Relaxed structures from a DFT study of SiH2F2 adsorbed on Si-terminated TaSi2(10-12)

They can include metastable forms and reference structures, such as a clean host or a free molecule. Learned potentials proposed many of the starting structures, and made any amorphous part.

A slab (F2H2Si61Ta27), relaxed in rev-vdW-DF2 with the first 45 atoms held:
92
Lattice="14.3049 0 0 -4.6427 10.6756 0 0 0 22.5" pbc="T T F"
Si 10.787 1.638 6
Si 6.519 2.264 6.038
Si -0.298 5.197 6
Si 9.74 5.822 6.038
Si 2.923 8.755 6
Si -1.344 9.381 6.038
Si 13.721 0.529 6.488
Si 2.636 4.087 6.488
Si 5.857 7.646 6.488
Ta 8.317 0.564 6.88
Si 4.068 1.101 6.86
Ta 11.538 4.123 6.88
Si 7.289 4.66 6.86
Ta 0.454 7.681 6.88
Si 10.509 8.218 6.86
Ta 0.257 3.004 7.31
Ta 3.478 6.563 7.31
Ta 6.698 10.121 7.31
Ta 1.67 0.107 7.74
Ta 4.891 3.665 7.74
Ta 8.112 7.224 7.74
Si 9.069 3.049 7.759
Si -2.015 6.607 7.759
Si 1.205 10.166 7.759
Si 12.182 1.921 8.132
Si 1.098 5.48 8.132
Si 4.319 9.038 8.132
Si 6.761 2.045 8.581
Si 2.493 2.671 8.62
Si 9.981 5.604 8.581
Si 5.714 6.229 8.62
Si -1.103 9.162 8.581
Si 8.935 9.788 8.62
Si 9.695 0.936 9.069
Si -1.389 4.494 9.069
Si 1.831 8.053 9.069
Si 0.042 1.508 9.442
Si 3.263 5.067 9.442
Si 6.483 8.625 9.442
Ta 4.291 0.971 9.461
Ta 7.512 4.53 9.461
Ta 10.733 8.088 9.461
Ta 10.536 3.411 9.891
Ta -0.548 6.97 9.891
Ta 2.672 10.528 9.891
Ta 11.954 0.519 10.313
Si 5.036 3.435 10.306
Ta 0.862 4.074 10.304
Si 8.294 7.011 10.344
Ta 4.083 7.639 10.296
Si -2.824 10.563 10.314
Si 8.177 2.331 10.698
Si 11.39 5.884 10.742
Si 0.311 9.451 10.683
Si 12.773 3.094 11.182
Si 5.907 6.002 11.181
Si 1.701 6.637 11.155
Si 4.913 10.204 11.177
Si 2.698 2.457 11.263
Si 9.135 9.538 11.252
Si 5.641 1.359 11.715
Si 8.862 4.921 11.709
Si -2.213 8.478 11.695
Ta 0.276 1.408 12.025
Ta 3.505 4.963 12.022
Ta 6.705 8.524 12.024
Si 10.418 1.904 12.2
Si -0.661 5.463 12.203
Si 2.55 9.038 12.199
Ta 3.325 0.229 12.392
Ta 6.528 3.794 12.375
Ta 9.776 7.326 12.559
Ta 7.903 0.897 12.834
Ta 0.081 8.047 12.817
Si 1.135 3.835 12.948
Si 4.352 7.369 12.936
Si 12.206 0.22 12.973
Ta 11.117 4.495 12.964
Si 4.148 2.664 13.247
Si 7.198 6.231 13.209
Si -3.711 9.842 13.207
Si 8.812 3.24 13.541
Si 12.719 2.554 13.574
Si 1.719 6.236 13.56
Si -2.062 6.939 13.585
Si 4.852 9.727 13.583
Si 1.006 10.431 13.614
H 9.383 7.5 14.401
H 11.101 4.699 14.85
Si 10.068 6.028 14.883
F 8.801 5.435 15.698
F 10.89 6.702 16.107

A slab (F2H2Si61Ta27), relaxed in rev-vdW-DF2 with the first 45 atoms held:
92
Lattice="14.3049 0 0 -4.6427 10.6756 0 0 0 22.5" pbc="T T F"
Si 10.787 1.638 6
Si 6.519 2.264 6.038
Si -0.298 5.197 6
Si 9.74 5.822 6.038
Si 2.923 8.755 6
Si -1.344 9.381 6.038
Si 13.721 0.529 6.488
Si 2.636 4.087 6.488
Si 5.857 7.646 6.488
Ta 8.317 0.564 6.88
Si 4.068 1.101 6.86
Ta 11.538 4.123 6.88
Si 7.289 4.66 6.86
Ta 0.454 7.681 6.88
Si 10.509 8.218 6.86
Ta 0.257 3.004 7.31
Ta 3.478 6.563 7.31
Ta 6.698 10.121 7.31
Ta 1.67 0.107 7.74
Ta 4.891 3.665 7.74
Ta 8.112 7.224 7.74
Si 9.069 3.049 7.759
Si -2.015 6.607 7.759
Si 1.205 10.166 7.759
Si 12.182 1.921 8.132
Si 1.098 5.48 8.132
Si 4.319 9.038 8.132
Si 6.761 2.045 8.581
Si 2.493 2.671 8.62
Si 9.981 5.604 8.581
Si 5.714 6.229 8.62
Si -1.103 9.162 8.581
Si 8.935 9.788 8.62
Si 9.695 0.936 9.069
Si -1.389 4.494 9.069
Si 1.831 8.053 9.069
Si 0.042 1.508 9.442
Si 3.263 5.067 9.442
Si 6.483 8.625 9.442
Ta 4.291 0.971 9.461
Ta 7.512 4.53 9.461
Ta 10.733 8.088 9.461
Ta 10.536 3.411 9.891
Ta -0.548 6.97 9.891
Ta 2.672 10.528 9.891
Ta 11.95 0.522 10.303
Si 5.041 3.439 10.305
Ta 0.862 4.074 10.306
Si 8.284 7.005 10.341
Ta 4.083 7.638 10.296
Si -2.823 10.567 10.317
Si 8.177 2.33 10.695
Si 11.403 5.859 10.734
Si 0.319 9.45 10.685
Si 12.763 3.1 11.196
Si 5.908 6.008 11.2
Si 1.699 6.638 11.16
Si 9.124 9.549 11.247
Si 4.913 10.205 11.172
Si 2.7 2.46 11.261
Si 5.651 1.362 11.707
Si 8.879 4.921 11.715
Si -2.193 8.467 11.671
Ta 0.272 1.425 12.022
Ta 3.508 4.965 12.02
Ta 6.709 8.525 12.022
Si 10.42 1.917 12.203
Si -0.668 5.464 12.23
Si 2.554 9.036 12.198
Ta 3.343 0.232 12.387
Ta 6.534 3.794 12.374
Ta 9.768 7.358 12.543
Ta 7.907 0.899 12.83
Ta 0.082 8.049 12.822
Ta 11.117 4.479 12.943
Si 4.36 7.372 12.938
Si 12.195 0.245 12.952
Si 1.142 3.83 12.952
Si 4.158 2.669 13.241
Si 7.262 6.22 13.213
Si -3.653 9.869 13.15
Si 12.757 2.611 13.597
Si 8.817 3.239 13.561
Si 1.706 6.223 13.564
Si -2.11 6.963 13.565
Si 4.872 9.739 13.576
Si 1.02 10.43 13.613
H 9.365 8.053 14.226
Si 9.927 6.569 15.069
F 10.736 5.059 15.225
F 8.541 6.153 15.815
H 10.645 7.378 16.092

A slab (F2H2Si61Ta27), relaxed in rev-vdW-DF2 with the first 45 atoms held:
92
Lattice="14.3049 0 0 -4.6427 10.6756 0 0 0 22.5" pbc="T T F"
Si 10.787 1.638 6
Si 6.519 2.264 6.038
Si -0.298 5.197 6
Si 9.74 5.822 6.038
Si 2.923 8.755 6
Si -1.344 9.381 6.038
Si 13.721 0.529 6.488
Si 2.636 4.087 6.488
Si 5.857 7.646 6.488
Ta 8.317 0.564 6.88
Si 4.068 1.101 6.86
Ta 11.538 4.123 6.88
Si 7.289 4.66 6.86
Ta 0.454 7.681 6.88
Si 10.509 8.218 6.86
Ta 0.257 3.004 7.31
Ta 3.478 6.563 7.31
Ta 6.698 10.121 7.31
Ta 1.67 0.107 7.74
Ta 4.891 3.665 7.74
Ta 8.112 7.224 7.74
Si 9.069 3.049 7.759
Si -2.015 6.607 7.759
Si 1.205 10.166 7.759
Si 12.182 1.921 8.132
Si 1.098 5.48 8.132
Si 4.319 9.038 8.132
Si 6.761 2.045 8.581
Si 2.493 2.671 8.62
Si 9.981 5.604 8.581
Si 5.714 6.229 8.62
Si -1.103 9.162 8.581
Si 8.935 9.788 8.62
Si 9.695 0.936 9.069
Si -1.389 4.494 9.069
Si 1.831 8.053 9.069
Si 0.042 1.508 9.442
Si 3.263 5.067 9.442
Si 6.483 8.625 9.442
Ta 4.291 0.971 9.461
Ta 7.512 4.53 9.461
Ta 10.733 8.088 9.461
Ta 10.536 3.411 9.891
Ta -0.548 6.97 9.891
Ta 2.672 10.528 9.891
Ta 11.947 0.516 10.305
Si 5.049 3.453 10.31
Ta 0.865 4.074 10.306
Si 8.265 6.999 10.311
Ta 4.084 7.635 10.305
Si -2.817 10.565 10.308
Si 8.175 2.326 10.7
Si 11.398 5.884 10.698
Si 0.318 9.439 10.716
Si 2.702 2.467 11.248
Si 12.776 3.077 11.179
Si 1.695 6.654 11.159
Si 4.913 10.201 11.178
Si 5.929 6.027 11.261
Si 9.148 9.582 11.25
Si 5.666 1.384 11.672
Si 8.871 4.923 11.72
Si -2.19 8.492 11.711
Ta 0.291 1.408 12.023
Ta 3.516 4.966 12.022
Ta 6.735 8.529 12.026
Si 10.4 1.921 12.209
Si -0.679 5.461 12.187
Si 2.535 9.061 12.211
Ta 3.321 0.257 12.383
Ta 6.547 3.8 12.384
Ta 9.771 7.36 12.38
Ta 11.135 4.457 12.839
Ta 7.906 0.908 12.851
Si 4.347 7.391 12.942
Ta 0.078 8.023 12.937
Si 12.222 0.247 12.95
Si 1.117 3.783 12.958
Si 4.149 2.676 13.23
Si 7.374 6.228 13.246
Si -3.71 9.784 13.239
Si 1.695 6.122 13.513
Si 12.729 2.604 13.584
Si 8.859 3.312 13.621
Si -2.246 6.835 13.551
Si 4.906 9.761 13.583
Si 0.969 10.535 13.633
H 0.504 8.765 14.577
Si -0.132 7.342 15.543
H -0.532 5.919 15.779
F -1.196 8.253 16.35
F 1.228 7.495 16.412
